Relaxed structures: Cmcm ZrSi2(010) on Aea2 Si2CN4(100)

8 cells of ZrSi2(010) on 3 of Si2CN4(100), with [10-1] along [01-3]; the film is strained by −1.5% and −4.9% in the plane and +2.9% along its normal. The learned potential PET-MAD placed the film on the substrate, for up to three pairs of terminations. DFT then relaxed up to 6 Å on each side of the interface, with the rest of the substrate held and the rest of the film rigid, and the same atoms of each slab alone.

The interface (21 C, 84 N, 106 Si and 32 Zr atoms), relaxed in r2SCAN+rVV10:
243
Lattice="7.2527 6.9684 0 -7.2527 6.9684 0 0 0 46.08" pbc="T T F"
N -0.733 2.68 6.8
N -3.151 9.649 6.8
N 1.685 9.649 6.8
N -5.366 7.804 7.225
N -0.531 7.804 7.225
N 4.304 7.804 7.225
Si -2.223 2.332 7.294
N -4.987 5.424 7.287
N -0.152 5.425 7.287
N 4.683 5.424 7.287
C -5.122 6.603 7.256
C -0.287 6.603 7.256
C 4.548 6.603 7.256
Si -4.64 9.3 7.294
Si 0.195 9.3 7.294
Si -0.022 3.79 7.816
Si -2.439 10.758 7.816
Si 2.396 10.758 7.816
N -3.172 3.497 8.092
N 1.663 3.497 8.092
N -0.755 10.465 8.092
N -0.738 3.741 9.432
N -3.155 10.709 9.432
N 1.68 10.709 9.432
Si -2.417 4.102 9.551
Si 2.419 4.102 9.551
Si 0.001 11.07 9.551
N -2.688 5.763 9.734
N 2.147 5.763 9.734
N -0.27 12.732 9.734
C -2.635 6.93 10.033
C 2.201 6.93 10.033
C 7.036 6.93 10.033
N -0.228 1.131 10.319
N -2.646 8.1 10.319
N 2.189 8.1 10.319
Si 0.004 2.788 10.659
Si -2.413 9.756 10.659
Si 2.422 9.756 10.659
N -3.163 3.189 10.818
N 1.672 3.189 10.818
N -0.746 10.158 10.818
N -0.737 3.167 12.17
N -3.154 10.136 12.17
N 1.681 10.136 12.17
Si -2.412 2.816 12.324
Si 2.423 2.816 12.324
Si 0.005 9.784 12.324
N -5.109 8.164 12.708
N -0.274 8.164 12.708
N 4.561 8.164 12.708
C -5.077 6.968 12.85
C -0.242 6.968 12.85
C 4.593 6.968 12.85
N -5.109 5.772 12.991
N -0.274 5.772 12.991
N 4.561 5.772 12.991
Si 0.005 4.153 13.375
Si -2.412 11.121 13.375
Si 2.423 11.121 13.375
N -3.154 3.801 13.53
N 1.681 3.801 13.53
N -0.737 10.769 13.53
N -0.737 3.801 14.893
N -3.154 10.769 14.893
N 1.681 10.769 14.893
Si -2.412 4.153 15.047
Si 2.423 4.153 15.047
Si 0.005 11.121 15.047
N -2.692 5.772 15.432
N 2.144 5.772 15.432
N -0.274 12.741 15.432
C -2.66 6.968 15.573
C 2.175 6.968 15.573
C 7.01 6.968 15.573
N -0.274 1.196 15.714
N -2.692 8.164 15.714
N 2.144 8.164 15.714
Si 0.005 2.816 16.099
Si -2.412 9.784 16.099
Si 2.423 9.784 16.099
N -3.154 3.167 16.253
N 1.681 3.167 16.253
N -0.737 10.136 16.253
N -0.737 3.167 17.616
N -3.154 10.136 17.616
N 1.681 10.136 17.616
Si -2.412 2.816 17.771
Si 2.423 2.816 17.771
Si 0.005 9.784 17.771
N -5.109 8.164 18.155
N -0.274 8.164 18.155
N 4.561 8.164 18.155
C -5.077 6.968 18.296
C -0.242 6.968 18.296
C 4.593 6.968 18.296
N -5.109 5.772 18.438
N -0.274 5.772 18.438
N 4.561 5.772 18.438
Si 0.005 4.153 18.822
Si -2.412 11.121 18.822
Si 2.423 11.121 18.822
N -3.154 3.801 18.977
N 1.681 3.801 18.977
N -0.737 10.769 18.977
N -0.756 3.766 20.326
N -3.166 10.753 20.315
N 1.684 10.754 20.335
Si -2.417 4.183 20.501
Si 2.421 4.187 20.476
Si 0.016 11.172 20.475
N -2.62 5.849 20.792
N 2.194 5.843 20.833
N -0.217 12.831 20.805
C -2.623 7.014 21.09
C 2.213 7.009 21.137
C 7.005 7.019 21.144
N -2.681 8.18 21.413
N -0.33 1.202 21.516
N 2.183 8.174 21.471
Si -0.03 2.883 21.618
Si -2.406 9.849 21.569
Si 2.41 9.855 21.626
N 1.666 3.188 21.671
N -0.731 10.209 21.693
N -3.162 3.282 21.803
N -3.17 10.424 23
N -0.729 3.516 23.077
N -4.931 6.275 23.051
N 1.628 10.428 23.068
Si 2.419 3.161 23.219
N -0.079 6.315 23.244
N 4.557 6.324 23.28
Si -0.074 10.196 23.295
Si -2.415 3.266 23.404
C -4.962 7.401 23.456
C -0.231 7.45 23.574
C 4.653 7.449 23.674
Si -4.851 4.748 23.963
Si 4.707 4.7 24.029
N -5.026 8.536 23.974
N -0.445 8.608 24.018
Si 0.101 4.719 24.087
N 1.79 4.377 24.187
N 4.713 8.598 24.184
N -0.863 11.345 24.25
N -3.213 4.346 24.465
Zr 2.56 4.804 26.146
Zr -1.061 8.382 26.332
Zr -1.064 11.767 26.31
Zr -1.189 1.347 26.367
Zr -1.275 4.856 26.366
Zr -4.714 8.354 26.372
Zr -4.547 4.818 26.474
Zr 2.642 8.328 26.453
Si 0.645 3.099 26.947
Si -6.509 6.585 26.912
Si 0.724 6.578 26.857
Si 0.807 10.065 27.047
Si 4.36 6.545 27.138
Si -2.907 10.046 27.108
Si -2.891 6.686 27.186
Si -2.868 3.058 27.346
Si 0.706 4.858 28.508
Si 0.728 1.351 28.558
Si 0.738 8.285 28.566
Si 0.744 11.832 28.596
Si 4.364 4.818 28.69
Si -2.897 4.882 28.799
Si 4.355 8.268 28.8
Si -2.898 8.364 28.773
Zr -1.056 3.097 29.528
Zr 2.51 3.114 29.519
Zr -4.73 6.604 29.545
Zr -1.061 6.592 29.529
Zr 2.521 6.553 29.524
Zr 6.193 6.572 29.539
Zr -1.048 10.071 29.529
Zr 2.522 10.057 29.541
Si -1.083 1.357 31.724
Si -2.896 3.097 31.7
Si 0.731 3.097 31.7
Si -4.71 4.841 31.724
Si -1.084 4.841 31.724
Si 2.543 4.841 31.724
Si -6.522 6.582 31.7
Si -2.896 6.582 31.7
Si 0.731 6.582 31.7
Si 4.357 6.582 31.7
Si -4.71 8.325 31.724
Si -1.084 8.325 31.724
Si 2.543 8.325 31.724
Si -2.895 10.066 31.7
Si 0.731 10.066 31.7
Si -1.083 11.809 31.724
Zr 0.729 1.355 33.886
Zr -2.897 4.84 33.886
Zr 0.729 4.84 33.886
Zr 4.356 4.84 33.886
Zr -2.897 8.324 33.886
Zr 0.729 8.324 33.886
Zr 4.356 8.324 33.886
Zr 0.729 11.808 33.886
Si -1.084 3.098 34.745
Si 2.543 3.098 34.745
Si -4.71 6.582 34.745
Si -1.084 6.582 34.745
Si 2.543 6.582 34.745
Si 6.169 6.582 34.745
Si -1.084 10.066 34.745
Si 2.543 10.066 34.745
Si -1.084 1.357 36.318
Si -4.71 4.841 36.318
Si -1.084 4.841 36.318
Si 2.542 4.841 36.318
Si -4.71 8.325 36.318
Si -1.084 8.325 36.318
Si 2.542 8.325 36.318
Si -1.084 11.809 36.318
Zr -2.896 3.098 37.104
Zr 0.73 3.098 37.104
Zr -6.523 6.582 37.104
Zr -2.896 6.582 37.104
Zr 0.73 6.582 37.104
Zr 4.356 6.582 37.104
Zr -2.896 10.066 37.104
Zr 0.73 10.066 37.104
Si 0.734 1.358 39.336
Si -1.083 3.097 39.311
Si 2.543 3.097 39.311
Si -2.893 4.842 39.336
Si 0.734 4.842 39.336
Si 4.36 4.842 39.336
Si -4.71 6.581 39.311
Si -1.083 6.581 39.311
Si 2.543 6.581 39.311
Si 6.169 6.581 39.311
Si -2.893 8.327 39.336
Si 0.734 8.327 39.336
Si 4.36 8.327 39.336
Si -1.083 10.065 39.311
Si 2.543 10.065 39.311
Si 0.734 11.811 39.336

The strained slab of Cmcm ZrSi2(010) alone (64 Si and 32 Zr atoms), relaxed in r2SCAN+rVV10:
96
Lattice="7.2527 6.9684 0 -7.2527 6.9684 0 0 0 25.92" pbc="T T F"
Zr -1.099 1.361 6.448
Zr -4.722 4.845 6.448
Zr -1.099 4.845 6.449
Zr 2.53 4.845 6.448
Zr -4.722 8.33 6.448
Zr -1.1 8.329 6.448
Zr 2.531 8.329 6.448
Zr -1.1 11.814 6.448
Si -6.537 6.587 7.049
Si 0.716 6.587 7.049
Si 0.716 10.072 7.048
Si -2.911 3.103 7.061
Si 0.716 3.103 7.05
Si -2.911 6.587 7.061
Si 4.342 6.587 7.061
Si -2.911 10.072 7.061
Si 0.716 1.361 8.652
Si -2.91 4.846 8.66
Si 0.716 4.845 8.652
Si 4.342 4.845 8.66
Si -2.911 8.329 8.66
Si 0.716 8.33 8.651
Si 4.342 8.329 8.66
Si 0.716 11.813 8.651
Zr -1.097 3.103 9.56
Zr 2.528 3.103 9.56
Zr -4.724 6.587 9.56
Zr -1.096 6.587 9.56
Zr 2.528 6.588 9.56
Zr 6.156 6.587 9.56
Zr -1.097 10.072 9.56
Zr 2.529 10.072 9.56
Si -1.098 1.362 11.745
Si -2.91 3.103 11.722
Si 0.717 3.103 11.722
Si -4.724 4.846 11.745
Si -1.098 4.846 11.745
Si 2.528 4.846 11.745
Si -6.536 6.587 11.722
Si -2.91 6.587 11.722
Si 0.716 6.587 11.722
Si 4.343 6.587 11.722
Si -4.724 8.33 11.745
Si -1.098 8.33 11.745
Si 2.528 8.33 11.745
Si -2.91 10.071 11.722
Si 0.716 10.071 11.722
Si -1.098 11.814 11.745
Zr 0.715 1.361 13.907
Zr -2.912 4.845 13.907
Zr 0.715 4.845 13.907
Zr 4.341 4.845 13.907
Zr -2.912 8.329 13.907
Zr 0.715 8.329 13.907
Zr 4.341 8.329 13.907
Zr 0.715 11.813 13.907
Si -1.098 3.103 14.766
Si 2.528 3.103 14.766
Si -4.724 6.587 14.766
Si -1.098 6.587 14.766
Si 2.528 6.587 14.766
Si 6.154 6.587 14.766
Si -1.098 10.072 14.766
Si 2.528 10.071 14.766
Si -1.099 1.362 16.339
Si -4.725 4.846 16.339
Si -1.099 4.846 16.339
Si 2.528 4.846 16.339
Si -4.725 8.33 16.339
Si -1.099 8.33 16.339
Si 2.528 8.33 16.339
Si -1.099 11.814 16.339
Zr -2.911 3.103 17.125
Zr 0.716 3.103 17.125
Zr -6.537 6.587 17.125
Zr -2.911 6.587 17.125
Zr 0.716 6.587 17.125
Zr 4.342 6.587 17.125
Zr -2.911 10.071 17.125
Zr 0.716 10.071 17.125
Si -1.098 3.102 19.333
Si 2.529 3.102 19.333
Si -4.724 6.586 19.333
Si -1.098 6.586 19.333
Si 2.529 6.586 19.333
Si 6.155 6.586 19.333
Si -1.098 10.07 19.333
Si 2.529 10.07 19.333
Si 0.719 1.363 19.357
Si -2.907 4.848 19.357
Si 0.719 4.848 19.357
Si 4.346 4.848 19.357
Si -2.907 8.332 19.357
Si 0.719 8.332 19.357
Si 4.346 8.332 19.357
Si 0.719 11.816 19.357

The interface (21 C, 84 N, 106 Si and 32 Zr atoms), relaxed in r2SCAN+rVV10:
243
Lattice="7.2527 6.9684 0 -7.2527 6.9684 0 0 0 46.08" pbc="T T F"
N -0.733 2.68 6.55
N -3.151 9.649 6.55
N 1.685 9.649 6.55
Si -2.223 2.332 7.044
N -4.987 5.424 7.036
N -0.152 5.425 7.036
N 4.683 5.424 7.036
C -5.122 6.603 7.006
C -0.287 6.603 7.006
C 4.548 6.603 7.006
N -5.366 7.804 6.975
N -0.531 7.804 6.975
N 4.304 7.804 6.975
Si -4.64 9.3 7.044
Si 0.195 9.3 7.044
Si -0.022 3.79 7.566
Si -2.439 10.758 7.566
Si 2.396 10.758 7.566
N -3.172 3.497 7.842
N 1.663 3.497 7.842
N -0.755 10.465 7.842
N -0.738 3.741 9.181
N -3.155 10.709 9.181
N 1.68 10.709 9.181
Si -2.417 4.102 9.3
Si 2.419 4.102 9.3
Si 0.001 11.07 9.3
N -2.688 5.763 9.484
N 2.147 5.763 9.484
N -0.27 12.732 9.484
C -2.635 6.93 9.783
C 2.201 6.93 9.783
C 7.036 6.93 9.783
N -0.228 1.131 10.069
N -2.646 8.1 10.069
N 2.189 8.1 10.069
Si 0.004 2.788 10.409
Si -2.413 9.756 10.409
Si 2.422 9.756 10.409
N -3.163 3.189 10.568
N 1.672 3.189 10.568
N -0.746 10.158 10.568
N -0.737 3.167 11.919
N -3.154 10.136 11.919
N 1.681 10.136 11.919
Si -2.412 2.816 12.074
Si 2.423 2.816 12.074
Si 0.005 9.784 12.074
N -5.109 8.164 12.458
N -0.274 8.164 12.458
N 4.561 8.164 12.458
C -5.077 6.968 12.599
C -0.242 6.968 12.599
C 4.593 6.968 12.599
N -5.109 5.772 12.741
N -0.274 5.772 12.741
N 4.561 5.772 12.741
Si 0.005 4.153 13.125
Si -2.412 11.121 13.125
Si 2.423 11.121 13.125
N -3.154 3.801 13.28
N 1.681 3.801 13.28
N -0.737 10.769 13.28
N -0.737 3.801 14.643
N -3.154 10.769 14.643
N 1.681 10.769 14.643
Si -2.412 4.153 14.797
Si 2.423 4.153 14.797
Si 0.005 11.121 14.797
N -2.692 5.772 15.182
N 2.144 5.772 15.182
N -0.274 12.741 15.182
C -2.66 6.968 15.323
C 2.175 6.968 15.323
C 7.01 6.968 15.323
N -0.274 1.196 15.464
N -2.692 8.164 15.464
N 2.144 8.164 15.464
Si 0.005 2.816 15.848
Si -2.412 9.784 15.848
Si 2.423 9.784 15.848
N -3.154 3.167 16.003
N 1.681 3.167 16.003
N -0.737 10.136 16.003
N -0.737 3.167 17.366
N -3.154 10.136 17.366
N 1.681 10.136 17.366
Si -2.412 2.816 17.52
Si 2.423 2.816 17.52
Si 0.005 9.784 17.52
N -5.109 8.164 17.905
N -0.274 8.164 17.905
N 4.561 8.164 17.905
C -5.077 6.968 18.046
C -0.242 6.968 18.046
C 4.593 6.968 18.046
N -5.109 5.772 18.187
N -0.274 5.772 18.187
N 4.561 5.772 18.187
Si 0.005 4.153 18.572
Si -2.412 11.121 18.572
Si 2.423 11.121 18.572
N -3.154 3.801 18.726
N 1.681 3.801 18.726
N -0.737 10.769 18.726
N -0.733 3.787 20.091
N -3.164 10.753 20.089
N 1.671 10.789 20.072
Si -2.399 4.176 20.24
Si 2.418 4.168 20.238
Si -0.001 11.166 20.237
N -0.246 12.816 20.544
N -2.628 5.818 20.61
N 2.17 5.807 20.566
C 2.194 6.994 20.733
C 7.032 7.017 20.832
C -2.652 6.997 20.864
N 2.162 8.185 20.9
N -0.262 1.216 21.138
N -2.725 8.173 21.134
Si 2.432 9.805 21.252
Si -0.002 2.882 21.375
N -3.148 3.164 21.439
Si -2.435 9.837 21.359
N 1.673 3.265 21.498
N -0.752 10.198 21.463
N 1.7 10.231 22.737
N -0.828 3.333 22.835
Si 0.07 9.771 22.93
N -3.136 10.364 22.869
Si -2.49 2.972 23.022
N -4.905 6.086 22.989
Si 2.406 3.126 23.07
N 5.169 6.019 23.195
C -4.992 7.272 23.223
N -0.128 8.092 23.152
C 4.899 7.162 23.391
N -5.13 8.444 23.515
C -0.363 6.994 23.581
N 4.595 8.325 23.767
Si 2.333 11.499 23.758
Si -2.184 11.358 23.955
N -3.295 4.036 24.111
N 1.567 4.178 24.116
N -0.635 5.91 24.072
Si -0.189 4.194 24.197
N -0.568 10.7 24.233
Si 0.655 11.554 25.406
Si -2.68 4.505 25.724
Si 1.439 4.558 25.881
Si 4.661 8.286 25.883
Si 4.536 4.691 26.119
Si 1.036 1.147 26.203
Si 1.016 8.125 26.25
Si -2.596 7.949 26.341
Zr -0.715 2.973 26.845
Zr -0.689 6.259 26.809
Zr -4.458 6.296 26.942
Zr 6.422 6.441 26.924
Zr -0.854 9.845 26.88
Zr 2.735 9.897 26.905
Zr 2.879 6.492 27.006
Zr -4.332 9.752 27.048
Si -2.591 2.896 29.024
Si -2.584 6.353 29.032
Si -0.782 1.163 29.1
Si 1.039 2.875 29.073
Si -4.427 4.614 29.104
Si -0.767 4.633 29.069
Si 2.852 4.631 29.12
Si -6.248 6.364 29.068
Si 1.035 6.372 29.064
Si 4.663 6.389 29.096
Si -4.415 8.055 29.136
Si -0.782 8.08 29.071
Si 2.843 8.151 29.124
Si -2.576 9.841 29.105
Si 0.996 9.851 29.061
Si -0.796 11.598 29.086
Zr 1.028 1.142 31.274
Zr -2.599 4.626 31.274
Zr 1.028 4.626 31.274
Zr 4.654 4.626 31.274
Zr -2.599 8.11 31.274
Zr 1.028 8.11 31.274
Zr 4.654 8.11 31.274
Zr 1.028 11.594 31.274
Si -0.785 2.884 32.133
Si 2.841 2.884 32.133
Si -4.412 6.368 32.133
Si -0.785 6.368 32.133
Si 2.841 6.368 32.133
Si 6.467 6.368 32.133
Si -0.785 9.852 32.133
Si 2.841 9.852 32.133
Si -0.784 1.144 33.689
Si -4.41 4.628 33.689
Si -0.784 4.628 33.689
Si 2.842 4.628 33.689
Si -4.41 8.113 33.689
Si -0.784 8.113 33.689
Si 2.842 8.113 33.689
Si -0.784 11.597 33.689
Zr -2.598 2.886 34.55
Zr 1.029 2.886 34.55
Zr -6.224 6.37 34.55
Zr -2.598 6.37 34.55
Zr 1.029 6.37 34.55
Zr 4.655 6.37 34.55
Zr -2.598 9.855 34.55
Zr 1.029 9.855 34.55
Si 1.032 1.141 36.734
Si -0.782 2.879 36.696
Si 2.844 2.879 36.696
Si -2.594 4.625 36.734
Si 1.032 4.625 36.734
Si 4.658 4.625 36.734
Si -4.409 6.364 36.696
Si -0.782 6.364 36.696
Si 2.844 6.364 36.696
Si 6.47 6.364 36.696
Si -2.594 8.11 36.734
Si 1.032 8.11 36.734
Si 4.658 8.11 36.734
Si -0.782 9.848 36.696
Si 2.844 9.848 36.696
Si 1.032 11.594 36.734
Zr -0.781 1.135 38.851
Zr -4.407 4.619 38.851
Zr -0.781 4.619 38.851
Zr 2.845 4.619 38.851
Zr -4.407 8.103 38.851
Zr -0.781 8.103 38.851
Zr 2.845 8.103 38.851
Zr -0.781 11.587 38.851
Si -2.595 2.877 39.548
Si 1.032 2.877 39.548
Si -6.221 6.361 39.548
Si -2.594 6.361 39.548
Si 1.032 6.361 39.548
Si 4.658 6.361 39.548
Si -2.595 9.845 39.548
Si 1.032 9.845 39.548

The strained slab of Cmcm ZrSi2(010) alone (64 Si and 32 Zr atoms), relaxed in r2SCAN+rVV10:
96
Lattice="7.2527 6.9684 0 -7.2527 6.9684 0 0 0 26.88" pbc="T T F"
Si 1.072 1.201 6.683
Si -2.555 4.685 6.683
Si 1.072 4.685 6.683
Si 4.698 4.685 6.683
Si -2.555 8.169 6.683
Si 1.072 8.169 6.683
Si 4.698 8.169 6.683
Si 1.072 11.654 6.683
Zr -0.742 2.943 7.46
Zr 2.885 2.943 7.46
Zr -4.368 6.427 7.46
Zr -0.742 6.427 7.46
Zr 2.885 6.427 7.46
Zr 6.511 6.427 7.46
Zr -0.742 9.912 7.46
Zr 2.885 9.912 7.46
Si -0.742 1.201 9.636
Si -2.555 2.943 9.606
Si 1.071 2.943 9.606
Si -4.368 4.685 9.636
Si -0.742 4.685 9.636
Si 2.885 4.685 9.636
Si -6.181 6.427 9.606
Si -2.555 6.427 9.606
Si 1.071 6.427 9.606
Si 4.698 6.427 9.606
Si -4.368 8.169 9.636
Si -0.742 8.169 9.636
Si 2.885 8.169 9.636
Si -2.555 9.911 9.606
Si 1.071 9.911 9.606
Si -0.742 11.653 9.636
Zr 1.071 1.2 11.803
Zr -2.555 4.684 11.803
Zr 1.071 4.684 11.803
Zr 4.698 4.684 11.803
Zr -2.555 8.168 11.803
Zr 1.072 8.168 11.803
Zr 4.698 8.168 11.803
Zr 1.071 11.652 11.803
Si -0.742 2.942 12.662
Si 2.885 2.942 12.662
Si -4.368 6.426 12.662
Si -0.741 6.426 12.662
Si 2.885 6.426 12.662
Si 6.511 6.426 12.662
Si -0.741 9.911 12.662
Si 2.885 9.911 12.662
Si -0.74 1.202 14.217
Si -4.366 4.687 14.217
Si -0.74 4.687 14.217
Si 2.886 4.687 14.217
Si -4.366 8.171 14.217
Si -0.74 8.171 14.217
Si 2.886 8.171 14.217
Si -0.74 11.655 14.217
Zr -2.554 2.945 15.079
Zr 1.073 2.945 15.079
Zr -6.18 6.429 15.079
Zr -2.554 6.429 15.079
Zr 1.073 6.429 15.079
Zr 4.699 6.429 15.079
Zr -2.554 9.913 15.079
Zr 1.073 9.913 15.079
Si -0.739 2.938 17.225
Si 2.888 2.938 17.225
Si -4.365 6.422 17.225
Si -0.739 6.422 17.225
Si 2.888 6.422 17.225
Si 6.514 6.422 17.225
Si -0.738 9.906 17.225
Si 2.888 9.906 17.225
Si 1.076 1.199 17.263
Si -2.55 4.684 17.263
Si 1.076 4.684 17.263
Si 4.702 4.684 17.263
Si -2.551 8.168 17.263
Si 1.076 8.168 17.263
Si 4.702 8.168 17.263
Si 1.076 11.652 17.263
Zr -0.737 1.193 19.38
Zr -4.364 4.677 19.38
Zr -0.737 4.677 19.38
Zr 2.889 4.677 19.38
Zr -4.364 8.161 19.38
Zr -0.737 8.161 19.38
Zr 2.889 8.161 19.38
Zr -0.737 11.646 19.38
Si -2.551 2.935 20.077
Si 1.076 2.935 20.077
Si -6.177 6.419 20.077
Si -2.551 6.419 20.077
Si 1.076 6.419 20.077
Si 4.702 6.419 20.077
Si -2.551 9.903 20.077
Si 1.076 9.903 20.077

The interface (21 C, 84 N, 106 Si and 32 Zr atoms), relaxed in r2SCAN+rVV10:
243
Lattice="7.2527 6.9684 0 -7.2527 6.9684 0 0 0 46.08" pbc="T T F"
N -0.733 2.68 6.86
N -3.151 9.649 6.86
N 1.685 9.649 6.86
N -4.987 5.424 7.346
N -0.152 5.425 7.346
N 4.683 5.424 7.346
C -5.122 6.603 7.316
C -0.287 6.603 7.316
C 4.548 6.603 7.316
N -5.366 7.804 7.285
N -0.531 7.804 7.285
N 4.304 7.804 7.285
Si -2.223 2.332 7.353
Si -4.64 9.3 7.353
Si 0.195 9.3 7.353
Si -0.022 3.79 7.876
Si -2.439 10.758 7.876
Si 2.396 10.758 7.876
N -3.172 3.497 8.152
N 1.663 3.497 8.152
N -0.755 10.465 8.152
N -0.738 3.741 9.491
N -3.155 10.709 9.491
N 1.68 10.709 9.491
Si -2.417 4.102 9.61
Si 2.419 4.102 9.61
Si 0.001 11.07 9.61
N -2.688 5.763 9.793
N 2.147 5.763 9.793
N -0.27 12.732 9.793
C -2.635 6.93 10.092
C 2.201 6.93 10.092
C 7.036 6.93 10.092
N -0.228 1.131 10.379
N -2.646 8.1 10.379
N 2.189 8.1 10.379
Si 0.004 2.788 10.719
Si -2.413 9.756 10.719
Si 2.422 9.756 10.719
N -3.163 3.189 10.878
N 1.672 3.189 10.878
N -0.746 10.158 10.878
N -0.737 3.167 12.229
N -3.154 10.136 12.229
N 1.681 10.136 12.229
Si -2.412 2.816 12.384
Si 2.423 2.816 12.384
Si 0.005 9.784 12.384
N -5.109 8.164 12.768
N -0.274 8.164 12.768
N 4.561 8.164 12.768
C -5.077 6.968 12.909
C -0.242 6.968 12.909
C 4.593 6.968 12.909
N -5.109 5.772 13.05
N -0.274 5.772 13.05
N 4.561 5.772 13.05
Si 0.005 4.153 13.435
Si -2.412 11.121 13.435
Si 2.423 11.121 13.435
N -3.154 3.801 13.589
N 1.681 3.801 13.589
N -0.737 10.769 13.589
N -0.737 3.801 14.952
N -3.154 10.769 14.952
N 1.681 10.769 14.952
Si -2.412 4.153 15.107
Si 2.423 4.153 15.107
Si 0.005 11.121 15.107
N -2.692 5.772 15.491
N 2.144 5.772 15.491
N -0.274 12.741 15.491
C -2.66 6.968 15.633
C 2.175 6.968 15.633
C 7.01 6.968 15.633
N -0.274 1.196 15.774
N -2.692 8.164 15.774
N 2.144 8.164 15.774
Si 0.005 2.816 16.158
Si -2.412 9.784 16.158
Si 2.423 9.784 16.158
N -3.154 3.167 16.313
N 1.681 3.167 16.313
N -0.737 10.136 16.313
N -0.737 3.167 17.676
N -3.154 10.136 17.676
N 1.681 10.136 17.676
Si -2.412 2.816 17.83
Si 2.423 2.816 17.83
Si 0.005 9.784 17.83
N -5.109 8.164 18.215
N -0.274 8.164 18.215
N 4.561 8.164 18.215
C -5.077 6.968 18.356
C -0.242 6.968 18.356
C 4.593 6.968 18.356
N -5.109 5.772 18.497
N -0.274 5.772 18.497
N 4.561 5.772 18.497
Si 0.005 4.153 18.882
Si -2.412 11.121 18.882
Si 2.423 11.121 18.882
N -3.154 3.801 19.036
N 1.681 3.801 19.036
N -0.737 10.769 19.036
N -0.742 3.808 20.402
N -3.161 10.789 20.388
N 1.688 10.758 20.405
Si 2.415 4.138 20.559
Si -2.42 4.157 20.562
Si 0.016 11.126 20.556
N 2.132 5.765 20.904
N -0.196 12.764 20.898
N -2.696 5.78 20.954
C -2.631 6.979 20.99
C 2.222 6.956 21.039
N -2.639 8.182 21.016
C 7.005 6.982 21.076
N 2.253 8.153 21.162
N -0.348 1.2 21.257
Si -2.4 9.771 21.535
Si -0.026 2.821 21.616
Si 2.438 9.771 21.607
N 1.671 3.093 21.736
N -3.156 3.206 21.795
N -0.749 10.16 21.763
N -3.191 10.031 23.042
Si 2.478 2.478 23.131
N -4.908 7.683 23.143
N 1.608 10.073 23.119
N -0.721 3.236 23.154
N -0.158 7.855 23.19
Si -0.055 9.554 23.229
Si -2.377 2.839 23.31
N 4.987 5.704 23.393
C 0.24 6.728 23.384
N 0.648 5.599 23.529
C 4.835 6.913 23.45
N 4.665 8.106 23.472
C -5.01 6.665 23.747
Si -2.444 11.15 24.177
Si 0.326 4.079 24.283
N 1.709 3.045 24.526
N -3.183 3.817 24.482
N -5.179 5.671 24.504
N -0.984 10.213 24.54
Si 2.35 10.822 24.471
Si -1.313 9.466 26.148
Si 2.051 2.585 26.219
Si -2.759 4.294 26.174
Si 3.839 4.512 26.335
Si -3.34 7.974 26.304
Si -5.267 6.178 26.4
Si -1.545 6.325 26.448
Si 0.268 0.836 26.494
Si -0.042 4.435 26.524
Si 2.142 6.209 26.481
Si 0.404 7.882 26.456
Si 3.881 7.869 26.478
Si 2.03 9.718 26.518
Si -1.479 2.421 26.642
Si 5.75 6.199 26.621
Si 0.198 11.529 26.765
Zr -3.352 6.217 28.51
Zr -3.338 9.702 28.462
Zr 0.309 2.699 28.637
Zr 0.248 6.205 28.638
Zr 3.882 9.681 28.618
Zr 3.908 6.212 28.71
Zr 0.27 9.662 28.651
Zr 0.257 13.225 28.848
Si -1.558 4.456 29.445
Si 2.1 4.461 29.452
Si -1.579 7.949 29.472
Si 2.084 7.945 29.489
Si -5.101 7.964 29.475
Si 5.69 7.972 29.486
Si -1.542 11.423 29.464
Si 2.084 11.437 29.452
Si -1.538 2.723 31.029
Si 2.088 2.723 31.029
Si -5.165 6.207 31.029
Si -1.538 6.207 31.029
Si 2.088 6.207 31.029
Si 5.714 6.207 31.029
Si -1.538 9.691 31.029
Si 2.088 9.691 31.029
Zr 0.274 0.981 31.891
Zr -3.352 4.465 31.891
Zr 0.274 4.465 31.891
Zr 3.901 4.465 31.891
Zr -3.352 7.949 31.891
Zr 0.274 7.949 31.891
Zr 3.901 7.949 31.891
Zr 0.274 11.433 31.891
Si 0.273 2.721 34.076
Si -1.538 4.462 34.052
Si 2.088 4.462 34.052
Si -3.353 6.205 34.076
Si 0.273 6.205 34.076
Si 3.9 6.205 34.076
Si -5.165 7.946 34.052
Si -1.538 7.946 34.052
Si 2.088 7.946 34.052
Si 5.714 7.946 34.052
Si -3.353 9.689 34.076
Si 0.273 9.689 34.076
Si 3.9 9.689 34.076
Si -1.539 11.43 34.052
Si 2.088 11.43 34.052
Si 0.273 13.174 34.076
Zr -1.54 2.721 36.208
Zr 2.087 2.721 36.208
Zr -5.166 6.205 36.208
Zr -1.54 6.205 36.208
Zr 2.087 6.205 36.208
Zr 5.713 6.205 36.208
Zr -1.54 9.689 36.208
Zr 2.087 9.689 36.208
Si 0.273 0.979 37.164
Si -3.354 4.463 37.164
Si 0.273 4.463 37.164
Si 3.899 4.463 37.164
Si -3.354 7.948 37.164
Si 0.273 7.948 37.164
Si 3.899 7.948 37.164
Si 0.273 11.432 37.164
Si 0.27 2.723 38.87
Si -3.357 6.207 38.87
Si 0.27 6.207 38.87
Si 3.896 6.207 38.87
Si -3.357 9.691 38.87
Si 0.27 9.691 38.87
Si 3.896 9.691 38.87
Si 0.27 13.176 38.87
Zr -1.545 4.468 39.234
Zr 2.081 4.468 39.234
Zr -5.171 7.952 39.234
Zr -1.545 7.952 39.234
Zr 2.081 7.952 39.234
Zr 5.708 7.952 39.234
Zr -1.545 11.436 39.234
Zr 2.081 11.436 39.234
